Relaxed structures: Pm-3m LaPd3(100) on Cmcm NbB(010)

5 cells of LaPd3(100) on 8 of NbB(010), with [02-1] along [101]; the film is strained by −0.5% and −4.3% in the plane and +2.4% along its normal. The learned potential PET-MAD placed the film on the substrate, for up to three pairs of terminations. DFT then relaxed up to 6 Å on each side of the interface, with the rest of the substrate held and the rest of the film rigid, and the same atoms of each slab alone.

The interface (48 B, 15 La, 48 Nb and 45 Pd atoms), relaxed in r2SCAN+rVV10:
156
Lattice="6.3284 6.5845 0 -6.3284 6.5845 0 0 0 38.4" pbc="T T F"
Nb -2.376 3.291 7.163
Nb 0.788 3.291 7.163
Nb -5.54 6.583 7.163
Nb -2.376 6.583 7.163
Nb 0.788 6.583 7.163
Nb 3.952 6.583 7.163
Nb -2.376 9.876 7.163
Nb 0.788 9.876 7.163
B -0.794 1.641 7.9
B -3.958 4.934 7.9
B -0.794 4.934 7.9
B 2.37 4.934 7.9
B -3.958 8.226 7.9
B -0.794 8.226 7.9
B 2.37 8.226 7.9
B -0.794 11.518 7.9
B 0.789 1.645 8.885
B -2.375 4.937 8.885
B 0.789 4.937 8.885
B 3.953 4.937 8.885
B -2.375 8.229 8.885
B 0.789 8.229 8.885
B 3.954 8.229 8.885
B 0.789 11.521 8.885
Nb -0.79 3.29 9.644
Nb 2.374 3.29 9.644
Nb -3.954 6.582 9.644
Nb -0.79 6.582 9.644
Nb 2.374 6.582 9.644
Nb 5.538 6.582 9.644
Nb -0.79 9.874 9.644
Nb 2.374 9.874 9.644
Nb 0.791 1.647 11.461
Nb -2.373 4.939 11.461
Nb 0.791 4.939 11.461
Nb 3.955 4.939 11.461
Nb -2.373 8.231 11.461
Nb 0.791 8.231 11.461
Nb 3.955 8.231 11.461
Nb 0.791 11.524 11.461
B -0.791 3.292 12.216
B 2.373 3.292 12.216
B -3.955 6.584 12.216
B -0.791 6.584 12.216
B 2.373 6.584 12.216
B 5.537 6.584 12.216
B -0.791 9.877 12.216
B 2.373 9.877 12.216
B -2.373 3.292 13.241
B 0.791 3.292 13.241
B -5.537 6.585 13.241
B -2.373 6.585 13.241
B 0.791 6.584 13.241
B 3.955 6.584 13.241
B -2.373 9.877 13.241
B 0.791 9.877 13.241
Nb -0.794 1.647 13.985
Nb -3.954 4.94 13.983
Nb -0.788 4.938 13.985
Nb 2.373 4.937 13.982
Nb -3.956 8.229 13.983
Nb -0.788 8.231 13.986
Nb 2.374 8.232 13.982
Nb -0.793 11.522 13.986
Nb -2.376 3.301 15.838
Nb 0.795 3.283 15.838
Nb -5.546 6.584 15.837
Nb -2.363 6.584 15.837
Nb 0.806 6.584 15.83
Nb 3.942 6.585 15.829
Nb -2.375 9.868 15.843
Nb 0.794 9.885 15.843
B -0.802 1.639 16.608
B -0.779 4.945 16.608
B 2.373 4.925 16.628
B -3.956 4.962 16.611
B -3.954 8.206 16.611
B -0.778 8.212 16.614
B 2.374 8.244 16.628
B -0.803 11.541 16.614
B 0.808 4.933 17.547
B 3.939 8.236 17.547
B 0.781 1.621 17.553
B 3.937 4.934 17.553
B -2.362 4.962 17.553
B -2.362 8.206 17.552
B 0.81 8.235 17.553
B 0.782 11.547 17.552
Nb -0.79 9.877 18.331
Nb 2.345 3.228 18.387
Nb -0.79 3.292 18.354
Nb -3.954 6.584 18.412
Nb -0.715 6.562 18.4
Nb 2.374 6.584 18.413
Nb 5.463 6.606 18.4
Nb 2.402 9.94 18.388
Pd 3.931 4.64 20.014
Pd -2.117 8.245 19.987
Pd 0.816 8.528 20.014
Pd 0.537 11.508 19.987
Pd 0.576 1.663 20.056
Pd 0.814 4.665 20.073
Pd -2.156 4.919 20.057
Pd 3.934 8.502 20.073
Pd -3.954 6.583 21.045
Pd 2.374 6.584 21.021
Pd -0.79 9.876 22.022
La -0.789 3.289 22.45
La 4.525 5.975 22.609
La 0.222 7.19 22.608
La -3.359 8.817 22.603
La 1.779 10.932 22.603
Pd 0.542 0.712 22.824
Pd 1.724 4.677 22.796
Pd -2.122 5.866 22.825
Pd 3.025 8.488 22.796
Pd 1.103 2.686 24.786
Pd -2.682 3.894 24.786
Pd 3.691 3.973 24.77
Pd -0.187 5.254 24.802
Pd -3.954 6.582 24.802
Pd 2.375 6.582 24.773
Pd -1.459 7.932 24.776
Pd 4.937 7.91 24.802
Pd 1.059 9.19 24.771
Pd -0.12 11.816 24.776
Pd 0.476 0.656 26.929
La -0.789 3.289 26.919
Pd 1.742 4.607 26.929
Pd -2.055 5.924 26.929
La 4.273 5.923 26.919
La 0.476 7.239 26.919
La -3.321 8.556 26.919
Pd 3.008 8.558 26.929
Pd -0.79 9.875 26.929
La 1.742 11.19 26.919
Pd 1.11 2.63 29.105
Pd -2.687 3.947 29.105
Pd 3.642 3.946 29.08
Pd -0.155 5.263 29.08
Pd -3.952 6.58 29.08
Pd 2.376 6.581 29.105
Pd -1.421 7.898 29.105
Pd 4.908 7.897 29.08
Pd 1.111 9.214 29.08
Pd -0.155 11.848 29.105
Pd 0.476 0.655 30.974
Pd 1.742 4.606 30.974
Pd -2.055 5.923 30.974
Pd 3.008 8.556 30.974
Pd -0.789 9.873 30.974
La -0.792 3.293 31.378
La 4.271 5.926 31.378
La 0.474 7.243 31.378
La -3.323 8.56 31.378
La 1.74 11.194 31.378

The strained slab of Pm-3m LaPd3(100) alone (15 La and 45 Pd atoms), relaxed in r2SCAN+rVV10:
60
Lattice="6.3284 6.5845 0 -6.3284 6.5845 0 0 0 24" pbc="T T F"
Pd 1.047 4.122 6.544
Pd 3.71 9.006 6.545
Pd 0.029 1.376 6.563
Pd 3.79 4.004 6.64
Pd -1.602 5.177 6.564
Pd -1.524 7.953 6.634
Pd 0.968 9.138 6.642
Pd -0.048 11.77 6.63
Pd -3.95 6.572 6.716
Pd 2.373 6.567 6.667
La 4.38 6.024 8.546
La -3.423 8.675 8.544
La 1.851 11.058 8.543
La -0.786 3.282 8.573
La 0.377 7.126 8.552
Pd -0.786 9.867 8.805
Pd 1.802 4.681 9.016
Pd -2.138 5.98 9.031
Pd -5.762 7.169 9.032
Pd 2.955 8.469 9.02
Pd 1.116 2.655 10.909
Pd -2.688 3.912 10.91
Pd 3.685 3.948 10.901
Pd -0.176 5.261 10.922
Pd 2.379 6.574 10.94
Pd -1.436 7.937 10.888
Pd 4.934 7.889 10.922
Pd 1.071 9.203 10.902
Pd -0.136 11.798 10.887
Pd -3.95 6.575 10.975
Pd 0.48 0.65 13.019
La -0.786 3.283 13.009
Pd 1.746 4.601 13.019
Pd -2.051 5.918 13.019
La 4.277 5.917 13.009
La 0.48 7.233 13.009
La -3.317 8.55 13.009
Pd 3.011 8.552 13.019
Pd -0.786 9.869 13.019
La 1.746 11.184 13.009
Pd 1.114 2.624 15.194
Pd -2.683 3.941 15.194
Pd 3.646 3.94 15.17
Pd -0.151 5.257 15.17
Pd -3.948 6.574 15.17
Pd 2.38 6.575 15.194
Pd -1.417 7.891 15.194
Pd 4.912 7.891 15.17
Pd 1.115 9.208 15.17
Pd -0.152 11.842 15.194
Pd 0.48 0.649 17.064
Pd 1.746 4.6 17.064
Pd -2.051 5.917 17.064
Pd 3.011 8.55 17.064
Pd -0.786 9.867 17.064
La -0.788 3.287 17.467
La 4.275 5.92 17.467
La 0.478 7.237 17.467
La -3.319 8.554 17.467
La 1.744 11.188 17.467
